Relaxed structures from a DFT study of a Ga vacancy near the interface of Al2O3 on GaN(0001)

They can include metastable forms and reference structures, such as a clean host or a free molecule. Learned potentials proposed many of the starting structures, and made any amorphous part.

A periodic cell (Al52Ga74H4N75O79, charge -3), relaxed in r2SCAN:
284
Lattice="11.4785 0 0 -0.4415 11.47 0 -0.3313 -0.3754 23.6772" pbc="T T T"
N 7.865 5.498 0.023
N 0.792 10.089 0.018
N 8.743 2.457 0.1
N 2.528 4.004 0.083
N 10.958 4.785 0.11
N 6.964 8.555 0.134
N 6.54 0.176 0.22
N 0.339 1.69 0.176
N 4.752 6.264 0.157
N 1.687 7.064 0.232
N 3.91 9.368 0.176
N 10.05 7.835 0.27
N 9.153 10.889 0.266
Ga 5.159 1.483 0.685
Ga 2.156 2.192 0.72
Ga 7.361 3.742 0.684
Ga 10.48 3.01 0.776
Ga 4.312 4.475 0.766
Ga 1.225 5.251 0.814
Ga 9.584 6.01 0.81
Ga 6.559 6.754 0.781
Ga 3.479 7.575 0.826
Ga 5.672 9.829 0.832
Ga 2.542 10.624 0.754
Ga 10.967 11.337 0.802
Ga 8.303 0.731 0.854
Ga 0.345 8.358 0.852
Ga 8.691 9.08 0.889
N 5.186 1.453 2.657
N 2.114 2.205 2.67
N 10.501 2.975 2.711
N 7.395 3.739 2.665
N 4.309 4.5 2.711
N 1.227 5.265 2.727
N 9.618 6.018 2.73
N 6.538 6.797 2.724
N 3.446 7.573 2.736
N 2.545 10.627 2.687
N 10.949 11.382 2.717
N 8.285 0.705 2.768
N 0.359 8.337 2.755
N 8.725 9.106 2.786
N 5.656 9.866 2.753
Ga 5.64 3.227 3.343
Ga 6.508 0.193 3.373
Ga 3.427 0.93 3.357
Ga 0.352 1.692 3.372
Ga 8.729 2.495 3.375
Ga 2.542 3.989 3.377
Ga 10.946 4.762 3.387
Ga 7.857 5.516 3.374
Ga 4.762 6.293 3.376
Ga 6.972 8.581 3.42
Ga 3.866 9.363 3.371
Ga 9.185 10.888 3.396
Ga 1.663 7.063 3.465
Ga 10.08 7.818 3.462
Ga 0.79 10.101 3.468
N 6.521 0.198 5.318
N 3.459 0.955 5.3
N 0.33 1.737 5.315
N 8.736 2.479 5.326
N 5.647 3.235 5.295
N 2.552 3.951 5.32
N 10.942 4.755 5.327
N 7.846 5.495 5.31
N 4.807 6.296 5.314
N 1.784 6.941 5.309
N 9.921 7.781 5.306
N 6.941 8.618 5.349
N 3.874 9.37 5.309
N 0.817 10.265 5.31
N 9.174 10.905 5.331
Ga 5.19 1.464 5.947
Ga 7.404 3.748 5.949
Ga 4.308 4.522 5.914
Ga 9.636 6.07 5.934
Ga 6.563 6.809 5.937
Ga 3.408 7.573 5.919
Ga 8.781 9.088 5.941
Ga 2.514 10.618 5.939
Ga 8.296 0.687 5.957
Ga 2.105 2.185 5.957
Ga 10.51 2.992 5.972
Ga 1.233 5.298 5.95
Ga 5.62 9.88 5.954
Ga -0.511 11.374 5.954
N -0.092 -0.05 7.925
N 8.293 0.688 7.918
N 5.184 1.472 7.901
N 2.101 2.207 7.935
N 10.515 2.977 7.944
N 7.413 3.75 7.906
N 4.316 4.528 7.872
N 1.221 5.247 7.941
N 9.603 6.013 7.899
N 6.558 6.828 7.895
N 3.461 7.593 7.885
N 8.746 9.126 7.906
N 5.628 9.902 7.912
N 2.565 10.659 7.903
Ga 6.514 0.218 8.549
Ga 8.739 2.47 8.533
Ga 5.636 3.254 8.5
Ga 2.57 3.988 8.532
Ga 7.854 5.539 8.548
Ga 4.782 6.32 8.477
Ga 1.711 7.042 8.473
Ga 10.025 7.797 8.493
N 0.35 8.329 8.471
Ga 6.979 8.637 8.5
Ga 3.856 9.377 8.531
Ga 0.804 10.155 8.513
Ga 3.43 0.947 8.575
Ga 0.347 1.694 8.613
Ga 10.914 4.777 8.566
Ga 9.202 10.893 8.561
N 5.637 3.277 10.435
N 4.8 6.341 10.412
N 6.984 8.686 10.444
N 6.491 0.266 10.508
N 3.415 0.962 10.544
N 8.74 2.473 10.481
N 2.603 3.992 10.511
N 7.822 5.541 10.521
N 9.982 7.749 10.521
N 3.849 9.395 10.491
N 0.834 10.169 10.536
N 9.223 10.905 10.525
N 0.346 1.679 10.628
N 10.883 4.772 10.557
N 1.762 6.999 10.553
Ga 0.35 8.301 10.59
Ga 7.395 3.74 11.049
Ga 1.23 5.245 11.019
Ga 5.632 9.934 11.043
Ga 10.477 2.963 11.126
Ga 4.377 4.582 11.057
Ga 6.529 6.886 11.059
Ga 3.492 7.599 11.092
Ga 8.773 9.125 11.09
Ga 8.289 0.685 11.162
Ga 5.155 1.546 11.165
Ga 2.126 2.239 11.204
Ga 2.544 10.649 11.209
Ga -0.059 -0.161 11.286
Ga 9.543 6.043 11.279
H 8.322 0.654 12.7
O 6.616 7.383 12.838
O 4.821 1.952 12.949
O 7.316 3.394 12.887
O 4.754 4.782 12.921
O 1.085 5.041 12.856
O 3.904 7.505 12.898
O 9.071 8.996 12.932
O 5.372 9.978 12.877
O 1.833 2.479 13.066
O 10.383 3.013 13.082
O 9.019 6.11 13.145
O -0.233 10.771 13.097
O 2.588 10.892 13.112
O 0.186 7.875 13.405
Al 5.605 3.329 13.739
Al 8.179 7.679 13.67
Al 0.486 3.61 13.798
Al 5.322 8.354 13.797
Al 8.726 2.897 13.875
Al 4.008 6.065 13.927
Al 4.2 10.849 13.915
Al 0.811 6.393 13.963
Al 10.626 9.236 13.98
Al 1.147 11.227 14.302
Al 2.818 2.463 14.557
O 8.632 1.325 14.753
O -0.325 5.215 14.841
O 2.418 6.18 14.786
Al 9.301 5.715 14.92
O 6.957 8.607 14.87
O 5.495 0.451 15.014
O 4.111 3.63 15.018
O 4.254 9.392 14.965
O 0.374 0.876 15.111
O 5.084 6.839 15.064
O 9.512 7.571 15.144
O 6.618 2.961 15.243
O 8.954 3.989 15.203
O 9.469 10.224 15.217
Al 10.131 0.488 15.346
O 2.988 0.83 15.274
O 0.777 9.791 15.303
O 1.335 3.201 15.395
Al 6.995 1.157 15.579
O 7.489 5.894 15.715
Al 7.98 9.614 15.937
Al 6.491 7.304 16.131
Al 7.444 4.184 16.321
Al 4.459 0.84 16.498
Al 2.391 6.463 16.529
O 7.249 11.072 16.535
Al 0.602 1.951 16.622
Al -0.19 5 16.624
Al 4.041 9.132 16.649
Al 4.349 3.964 16.747
O 10.311 1.355 16.864
O 2.543 8.2 16.856
Al 0.984 9.179 16.903
O 9.716 5.795 16.99
O 0.748 6.372 16.988
Al 9.593 7.583 17.021
O 7.95 8.278 17.121
O 6.129 1.407 17.204
O 3.816 2.375 17.314
O 5.301 8.036 17.348
O 5.92 4.488 17.415
O 3.251 5.22 17.437
O 10.784 8.857 17.429
O 3.946 10.735 17.443
O -0.099 3.488 17.516
O 8.496 3.78 17.794
Al 9.583 2.435 18.021
Al 7.149 0.343 18.059
O 1.472 1.366 18.099
O 1.563 9.868 18.5
Al 9.059 5.331 18.702
O 8.484 1.172 18.755
Al 3.334 2.332 19.01
O 9.693 7.217 19.014
Al 5.06 7.666 19.065
Al 10.259 9.267 19.115
Al 1.515 -0.015 19.216
Al 5.896 4.634 19.239
O 5.894 10.772 19.228
O 2.123 3.667 19.323
O 8.669 10.105 19.324
Al 4.072 10.644 19.343
O -0.641 10.989 19.315
Al 0.301 3.442 19.395
O 10.71 4.939 19.45
Al 2.925 5.31 19.377
O 4.646 6.004 19.439
O 3.738 8.804 19.414
O 10.559 2.164 19.523
O 1.686 6.634 19.487
O 3.39 0.605 19.586
Al 9.847 0.473 19.67
O 4.812 3.266 19.698
O 7.543 5.202 19.713
Al 1.938 8.44 19.655
Al -0.19 6.649 19.802
Al 7.105 9.666 19.845
O 6.494 8.075 19.926
O 0.117 8.484 20.07
O 1.572 -0.269 21.134
O 6.733 2.085 21.337
O 0.541 3.613 21.306
O 3.049 5.113 21.298
O 3.969 10.62 21.307
O 9.305 0.613 21.399
O 3.39 2.279 21.533
O 5.81 4.773 21.517
O 10.784 6.308 21.543
O 2.038 8.664 21.464
Al 5.244 2.936 21.588
O 8.967 3.849 21.57
O 7.234 9.752 21.612
Al 3.158 0.453 21.691
Al 7.61 5.13 21.671
O 8.024 6.922 21.712
O 4.822 7.641 21.726
O 10.017 9.26 21.708
Al 0.471 9.596 21.771
Al 8.348 2.126 21.899
Al 2.231 3.636 21.892
Al 10.611 4.513 21.922
Al 6.629 8.064 21.891
Al 4.476 5.893 21.983
Al 3.663 9.006 22.015
Al 9.634 7.521 22.134
Al 8.754 10.468 22.139
H -0.008 1.298 22.833
H 6.243 -0.227 22.877
H 1.348 6.715 22.89
N 3.093 0.512 23.643
N 5.258 2.868 23.638

A periodic cell (Al52Ga74H4N75O79, charge -2, net moment 1 μB), relaxed in r2SCAN:
284
Lattice="11.4785 0 0 -0.4415 11.47 0 -0.3313 -0.3754 23.6772" pbc="T T T"
N 7.862 5.498 0.025
N 0.792 10.091 0.018
N 8.742 2.457 0.1
N 2.527 4.004 0.081
N 10.955 4.784 0.106
N 6.964 8.555 0.136
N 6.54 0.176 0.22
N 0.338 1.69 0.176
N 4.751 6.265 0.157
N 1.685 7.065 0.235
N 3.91 9.369 0.175
N 10.047 7.834 0.271
N 9.153 10.889 0.268
Ga 5.159 1.484 0.678
Ga 2.156 2.192 0.71
Ga 7.359 3.74 0.677
Ga 2.543 10.627 0.745
Ga 8.303 0.732 0.849
Ga 10.477 3.01 0.768
Ga 4.312 4.473 0.757
Ga 1.221 5.247 0.796
Ga 9.581 6.008 0.8
Ga 6.559 6.754 0.773
Ga 3.483 7.577 0.81
Ga 0.341 8.363 0.834
Ga 5.673 9.831 0.825
Ga 10.966 11.338 0.795
Ga 8.689 9.082 0.883
N 5.186 1.453 2.656
N 2.112 2.207 2.668
N 10.502 2.974 2.71
N 7.394 3.736 2.665
N 4.306 4.5 2.71
N 1.224 5.267 2.724
N 9.614 6.015 2.729
N 6.534 6.796 2.724
N 3.442 7.574 2.735
N 2.547 10.629 2.686
N 10.951 11.38 2.717
N 8.288 0.701 2.768
N 0.354 8.34 2.751
N 8.726 9.102 2.787
N 5.656 9.864 2.752
Ga 3.429 0.935 3.349
Ga 5.64 3.225 3.337
Ga 6.51 0.194 3.368
Ga 0.351 1.692 3.366
Ga 8.728 2.492 3.37
Ga 2.542 3.986 3.362
Ga 10.938 4.757 3.38
Ga 7.85 5.511 3.365
Ga 4.763 6.289 3.361
Ga 1.658 7.067 3.378
Ga 10.07 7.811 3.44
Ga 6.971 8.58 3.414
Ga 3.87 9.37 3.364
Ga 9.186 10.887 3.394
Ga 0.796 10.111 3.451
N 6.523 0.2 5.315
N 3.454 0.97 5.297
N 0.336 1.723 5.314
N 8.734 2.476 5.323
N 5.64 3.24 5.292
N 2.54 3.983 5.315
N 10.93 4.747 5.327
N 7.83 5.499 5.306
N 4.771 6.304 5.309
N 1.819 6.901 5.265
N 9.942 7.762 5.298
N 6.954 8.61 5.347
N 3.88 9.381 5.308
N 0.833 10.242 5.304
N 9.183 10.895 5.332
Ga 5.192 1.465 5.949
Ga 4.309 4.518 5.923
Ga 9.617 6.055 5.944
Ga 6.551 6.812 5.941
Ga 3.446 7.611 5.948
Ga 8.796 9.083 5.95
Ga 2.524 10.636 5.95
Ga 8.3 0.682 5.959
Ga 2.1 2.193 5.963
Ga 10.503 2.972 5.977
Ga 7.402 3.743 5.952
Ga 1.195 5.253 5.986
Ga 5.637 9.886 5.957
Ga -0.506 11.359 5.963
N -0.086 -0.059 7.927
N 8.295 0.683 7.916
N 5.183 1.47 7.899
N 2.1 2.21 7.933
N 10.516 2.972 7.943
N 7.412 3.747 7.903
N 4.313 4.527 7.872
N 1.217 5.252 7.946
N 9.599 6.012 7.901
N 6.551 6.826 7.892
N 3.451 7.593 7.889
N 8.752 9.117 7.906
N 5.629 9.899 7.909
N 2.562 10.659 7.905
Ga 8.738 2.465 8.538
Ga 5.637 3.251 8.505
Ga 2.571 3.985 8.544
Ga 4.781 6.317 8.487
Ga 1.709 7.042 8.521
Ga 10.031 7.792 8.516
N 0.353 8.321 8.454
Ga 6.981 8.635 8.505
Ga 3.858 9.384 8.542
Ga 0.805 10.143 8.536
Ga 6.516 0.217 8.552
Ga 3.43 0.948 8.582
Ga 0.347 1.688 8.62
Ga 10.903 4.771 8.579
Ga 7.849 5.536 8.555
Ga 9.205 10.888 8.567
N 5.636 3.275 10.434
N 4.797 6.339 10.414
N 6.984 8.683 10.443
N 6.491 0.264 10.506
N 3.413 0.959 10.545
N 8.74 2.47 10.481
N 2.603 3.989 10.512
N 7.82 5.539 10.521
N 9.982 7.746 10.528
N 3.85 9.393 10.492
N 0.832 10.157 10.547
N 9.223 10.902 10.525
N 0.346 1.675 10.628
N 10.881 4.769 10.56
N 1.762 6.996 10.564
Ga 0.345 8.295 10.659
Ga 1.229 5.236 11.028
Ga 5.634 9.932 11.049
Ga 10.476 2.957 11.135
Ga 7.395 3.737 11.053
Ga 4.378 4.579 11.065
Ga 6.528 6.884 11.066
Ga 3.496 7.6 11.103
Ga 8.77 9.124 11.098
Ga 8.288 0.682 11.167
Ga 5.155 1.544 11.168
Ga 2.126 2.234 11.212
Ga 2.544 10.647 11.217
Ga -0.061 -0.164 11.295
Ga 9.539 6.04 11.289
H 8.315 0.644 12.703
O 6.614 7.385 12.839
O 4.819 1.952 12.945
O 7.317 3.39 12.886
O 4.759 4.785 12.92
O 1.09 5.039 12.858
O 3.904 7.506 12.902
O 9.069 8.995 12.934
O 5.369 9.979 12.878
O 1.832 2.477 13.067
O 10.384 3.014 13.083
O 9.017 6.111 13.146
O -0.236 10.768 13.1
O 2.587 10.886 13.113
O 0.187 7.873 13.341
Al 5.604 3.327 13.742
Al 8.176 7.68 13.674
Al 0.487 3.613 13.803
Al 5.322 8.357 13.804
Al 8.726 2.898 13.881
Al 4.01 6.065 13.932
Al 4.199 10.854 13.92
Al 0.812 6.401 13.954
Al 10.626 9.225 13.988
Al 1.145 11.214 14.307
Al 2.816 2.456 14.56
O 8.637 1.325 14.752
O -0.32 5.221 14.837
O 2.416 6.188 14.782
Al 9.308 5.718 14.921
O 6.96 8.608 14.87
O 5.501 0.457 15.012
O 4.11 3.63 15.012
O 4.257 9.396 14.968
O 0.383 0.861 15.129
O 5.086 6.84 15.067
O 9.537 7.578 15.136
O 6.624 2.965 15.239
O 8.96 3.992 15.204
O 9.468 10.225 15.218
O 2.994 0.819 15.269
O 0.766 9.758 15.286
Al 10.134 0.488 15.352
O 1.334 3.197 15.395
Al 7 1.159 15.58
O 7.498 5.902 15.706
Al 7.98 9.619 15.939
Al 6.495 7.306 16.134
Al 7.447 4.191 16.317
Al 4.466 0.842 16.497
Al 2.394 6.47 16.526
O 7.249 11.077 16.539
Al 0.603 1.956 16.628
Al -0.184 5.01 16.624
Al 4.347 3.967 16.742
Al 4.047 9.137 16.652
O 10.311 1.37 16.863
O 2.55 8.204 16.858
Al 0.984 9.17 16.9
O 9.719 5.8 16.989
O 0.747 6.392 16.979
Al 9.6 7.588 17.019
O 7.956 8.277 17.117
O 6.131 1.414 17.204
O 3.815 2.377 17.304
O 5.919 4.497 17.405
O 3.247 5.222 17.435
O 5.306 8.04 17.351
O 10.783 8.864 17.431
O 3.95 10.74 17.446
O -0.089 3.501 17.519
O 8.494 3.788 17.794
Al 9.576 2.44 18.024
Al 7.147 0.348 18.062
O 1.48 1.38 18.109
O 1.562 9.871 18.496
Al 9.058 5.337 18.702
O 8.482 1.175 18.758
Al 3.32 2.33 18.996
O 9.695 7.219 19.016
Al 5.061 7.669 19.065
Al 10.26 9.273 19.113
Al 1.516 -0.013 19.215
Al 5.892 4.634 19.227
O 5.895 10.776 19.232
O 2.123 3.672 19.331
O 8.671 10.108 19.333
Al 4.075 10.648 19.344
O -0.64 10.995 19.313
Al 0.301 3.444 19.393
Al 2.923 5.314 19.375
O 4.645 6.006 19.44
O 3.74 8.807 19.42
O 10.556 2.17 19.522
O 10.705 4.941 19.462
O 1.683 6.638 19.484
O 3.39 0.608 19.591
Al 9.848 0.477 19.671
O 4.807 3.267 19.691
O 7.538 5.204 19.713
Al 1.938 8.443 19.652
Al -0.19 6.654 19.805
Al 7.105 9.671 19.847
O 6.494 8.079 19.929
O 0.117 8.492 20.073
O 1.572 -0.269 21.135
O 6.728 2.082 21.34
O 0.538 3.61 21.31
O 3.044 5.12 21.301
O 3.972 10.624 21.311
O 9.307 0.616 21.402
O 3.393 2.282 21.541
O 5.807 4.771 21.522
O 10.787 6.313 21.549
O 2.038 8.663 21.466
Al 5.24 2.936 21.576
O 8.961 3.85 21.572
O 7.232 9.753 21.616
Al 3.16 0.456 21.682
Al 7.606 5.13 21.661
O 8.022 6.92 21.715
O 4.824 7.641 21.732
O 10.017 9.261 21.716
Al 0.47 9.596 21.763
Al 8.346 2.126 21.894
Al 2.231 3.637 21.882
Al 10.608 4.514 21.908
Al 6.629 8.065 21.886
Al 4.475 5.894 21.976
Al 3.664 9.007 22.007
Al 9.632 7.522 22.13
Al 8.754 10.47 22.136
H -0.01 1.297 22.832
H 6.243 -0.225 22.877
H 1.347 6.717 22.892
N 3.093 0.513 23.643
N 5.258 2.868 23.641

A periodic cell (Al52Ga74H4N75O79, charge +2, net moment 1 μB), relaxed in r2SCAN:
284
Lattice="11.4785 0 0 -0.4415 11.47 0 -0.3313 -0.3754 23.6772" pbc="T T T"
N 8.76 2.46 0.123
N 2.546 4.009 0.077
N 7.895 5.504 0.071
N 0.819 10.08 0.063
N 6.56 0.172 0.237
N 0.352 1.691 0.192
N 10.973 4.797 0.153
N 4.776 6.265 0.181
N 7.001 8.556 0.179
N 3.931 9.362 0.193
N 1.711 7.062 0.271
N 10.085 7.837 0.336
N 9.17 10.885 0.305
Ga 5.18 1.486 0.66
Ga 2.179 2.195 0.683
Ga 7.377 3.743 0.675
Ga 4.335 4.463 0.738
Ga 2.575 10.631 0.732
Ga 10.493 3.013 0.769
Ga 1.254 5.244 0.802
Ga 9.602 6.017 0.833
Ga 6.582 6.75 0.776
Ga 3.509 7.571 0.811
Ga 5.695 9.828 0.822
Ga 10.986 11.34 0.791
Ga 8.317 0.736 0.853
Ga 0.387 8.352 0.861
Ga 8.719 9.082 0.916
N 5.208 1.443 2.662
N 2.128 2.197 2.665
N 10.521 2.986 2.73
N 7.425 3.744 2.689
N 4.332 4.484 2.708
N 6.563 6.79 2.745
N 2.572 10.623 2.701
N 10.969 11.376 2.738
N 8.306 0.697 2.789
N 1.26 5.266 2.767
N 9.654 6.057 2.824
N 3.475 7.554 2.764
N 0.438 8.309 2.844
N 5.682 9.851 2.77
N 8.785 9.075 2.877
Ga 3.454 0.938 3.326
Ga 0.371 1.702 3.344
Ga 5.666 3.213 3.318
Ga 2.581 3.959 3.34
Ga 4.801 6.257 3.341
Ga 3.894 9.358 3.348
Ga 6.522 0.188 3.361
Ga 8.745 2.492 3.368
Ga 10.969 4.754 3.384
Ga 7.869 5.509 3.366
Ga 10.16 7.83 3.429
Ga 6.985 8.564 3.404
Ga 0.828 10.126 3.385
Ga 9.198 10.899 3.398
Ga 1.753 7.011 3.463
N 6.508 0.168 5.318
N 3.43 0.935 5.294
N 0.338 1.721 5.31
N 8.751 2.49 5.333
N 5.66 3.22 5.287
N 2.557 3.969 5.304
N 10.98 4.804 5.348
N 7.875 5.546 5.33
N 4.77 6.273 5.3
N 3.838 9.309 5.306
N 0.801 10.296 5.291
N 6.984 8.579 5.356
N 9.169 10.895 5.356
N 10.273 7.891 5.61
Ga 5.186 1.446 5.939
Ga 4.329 4.483 5.909
Ga 1.296 5.315 5.911
Ga 3.346 7.493 5.852
Ga 11.353 -0.043 5.991
Ga 8.265 0.706 5.966
Ga 2.101 2.192 5.96
Ga 10.518 2.984 5.981
Ga 7.406 3.742 5.956
Ga 9.61 5.963 6.041
Ga 6.52 6.796 5.961
Ga 8.672 9.181 6.047
Ga 5.609 9.855 5.95
Ga 2.558 10.617 5.954
N -0.066 8.282 6.252
N 0.035 8.271 7.559
N 3.353 7.574 7.82
N 11.348 -0.098 7.939
N 8.255 0.673 7.918
N 5.141 1.443 7.885
N 2.061 2.195 7.921
N 10.491 2.953 7.937
N 7.374 3.727 7.904
N 4.284 4.504 7.853
N 1.173 5.28 7.895
N 6.495 6.814 7.9
N 5.579 9.882 7.893
N 2.496 10.617 7.896
N 9.537 5.976 7.952
N 8.678 9.113 7.957
Ga 5.597 3.22 8.511
Ga 2.548 3.97 8.519
Ga 4.723 6.288 8.469
Ga 6.889 8.617 8.545
Ga 3.821 9.356 8.518
Ga 6.471 0.204 8.564
Ga 3.398 0.936 8.575
Ga 0.316 1.679 8.633
Ga 8.705 2.452 8.554
Ga 10.872 4.735 8.595
Ga 7.762 5.499 8.589
Ga 1.707 6.985 8.553
Ga 9.88 7.746 8.601
Ga 0.767 10.165 8.57
Ga 9.141 10.899 8.615
N 5.589 3.246 10.433
N 4.727 6.323 10.387
N 3.81 9.366 10.448
N 6.441 0.254 10.505
N 3.358 0.914 10.52
N 8.709 2.449 10.485
N 2.56 3.98 10.469
N 7.763 5.531 10.535
N 1.639 7.039 10.488
N 10.019 7.752 10.514
N 6.934 8.667 10.46
N 0.747 9.987 10.501
N 9.17 10.887 10.541
N 0.307 1.623 10.61
N 10.842 4.74 10.552
Ga 1.186 5.21 10.999
Ga 7.353 3.709 11.061
Ga 4.339 4.556 11.067
Ga 6.455 6.867 11.09
Ga 3.452 7.594 11.082
Ga 8.715 9.114 11.112
Ga 5.58 9.932 11.079
Ga 8.229 0.674 11.201
Ga 5.094 1.519 11.185
Ga 2.085 2.208 11.177
Ga 10.444 2.919 11.16
Ga 0.283 8.229 11.243
Ga 2.498 10.596 11.186
Ga 9.492 6.009 11.29
Ga -0.552 11.261 11.295
H 8.253 0.595 12.73
O 1.109 5.038 12.821
O 6.546 7.397 12.84
O 7.297 3.346 12.872
O 4.773 4.791 12.893
O 3.847 7.515 12.872
O 9.052 8.939 12.916
O 5.266 10.027 12.877
O 4.705 1.964 12.961
O 1.826 2.452 12.997
O 2.51 10.805 13.049
O 10.394 3.012 13.079
O 9.017 6.127 13.131
O 0.21 7.829 13.116
O -0.26 10.673 13.061
Al 8.107 7.661 13.678
Al 5.599 3.316 13.757
Al 0.529 3.587 13.791
Al 5.26 8.423 13.819
Al 8.719 2.911 13.898
Al 4.032 6.076 13.906
Al 0.848 6.382 13.938
Al 4.097 10.95 13.976
Al 10.546 9.176 14.083
Al 1.114 11.086 14.294
Al 2.907 2.362 14.433
O 8.678 1.334 14.746
O 2.437 6.191 14.748
O -0.264 5.229 14.831
O 6.95 8.642 14.849
Al 9.356 5.745 14.921
O 5.576 0.485 15.003
O 4.136 3.6 14.978
O 4.225 9.453 14.981
O 3.121 0.686 15.134
O 5.065 6.885 15.057
O 9.649 7.633 15.09
O 0.451 0.744 15.189
O 6.672 2.984 15.218
O 8.976 4.036 15.178
O 0.694 9.558 15.204
O 9.44 10.256 15.202
O 1.419 3.101 15.311
Al 10.169 0.511 15.38
Al 7.056 1.181 15.596
O 7.529 5.966 15.636
Al 7.96 9.654 15.936
Al 6.494 7.336 16.126
Al 7.463 4.24 16.281
Al 4.546 0.85 16.502
Al 2.455 6.516 16.49
Al 0.67 2.008 16.626
Al -0.121 5.134 16.644
O 7.279 11.11 16.569
Al 4.334 3.968 16.711
Al 4.086 9.186 16.675
O 10.357 1.522 16.812
O 0.749 6.627 16.822
O 2.63 8.225 16.847
Al 0.964 9.002 16.87
O 9.745 5.842 16.95
Al 9.607 7.625 17.035
O 7.963 8.284 17.075
O 6.177 1.459 17.212
O 3.825 2.364 17.261
O 5.917 4.538 17.349
O 3.209 5.214 17.406
O 5.34 8.073 17.356
O 10.745 8.924 17.43
O 0.112 3.626 17.495
O 4.005 10.777 17.476
O 8.511 3.838 17.767
Al 9.538 2.459 18.028
Al 7.156 0.371 18.088
O 1.544 1.405 18.114
O 1.549 9.829 18.455
Al 9.069 5.371 18.7
O 8.512 1.183 18.765
Al 3.296 2.313 18.95
O 9.696 7.221 19.002
Al 5.088 7.686 19.07
Al 10.292 9.335 19.111
Al 1.555 -0.031 19.184
Al 5.899 4.64 19.177
O 5.927 10.8 19.267
O -0.612 11.048 19.299
Al 0.328 3.493 19.373
O 2.159 3.678 19.386
O 10.715 4.974 19.45
Al 2.935 5.332 19.378
O 4.657 6.016 19.415
O 1.666 6.646 19.442
O 3.759 8.82 19.444
O 8.705 10.132 19.394
Al 4.115 10.66 19.377
O 10.575 2.225 19.479
O 3.404 0.602 19.609
Al 1.949 8.45 19.649
Al 9.886 0.521 19.695
O 4.826 3.27 19.663
O 7.54 5.209 19.708
Al -0.201 6.679 19.832
Al 7.131 9.691 19.882
O 6.515 8.097 19.952
O 0.111 8.514 20.091
O 1.595 -0.293 21.142
O 0.542 3.631 21.321
O 3.056 5.157 21.312
O 3.996 10.626 21.337
O 9.353 0.64 21.432
O 6.751 2.083 21.351
Al 5.257 2.94 21.537
O 2.05 8.636 21.48
O 3.428 2.29 21.565
O 8.978 3.863 21.599
O 5.824 4.771 21.554
Al 7.619 5.135 21.642
O 10.798 6.324 21.579
Al 3.178 0.461 21.666
O 7.255 9.762 21.657
Al 2.251 3.649 21.846
O 8.046 6.921 21.753
O 4.857 7.643 21.765
O 10.048 9.264 21.784
Al 0.491 9.586 21.772
Al 8.364 2.137 21.906
Al 10.622 4.525 21.933
Al 6.655 8.071 21.9
Al 4.498 5.898 21.989
Al 3.681 9.001 22.003
Al 9.651 7.531 22.175
Al 8.781 10.481 22.153
H -0.008 1.298 22.847
H 6.268 -0.235 22.893
H 1.365 6.722 22.927
N 3.112 0.513 23.65
N 5.288 2.865 23.659
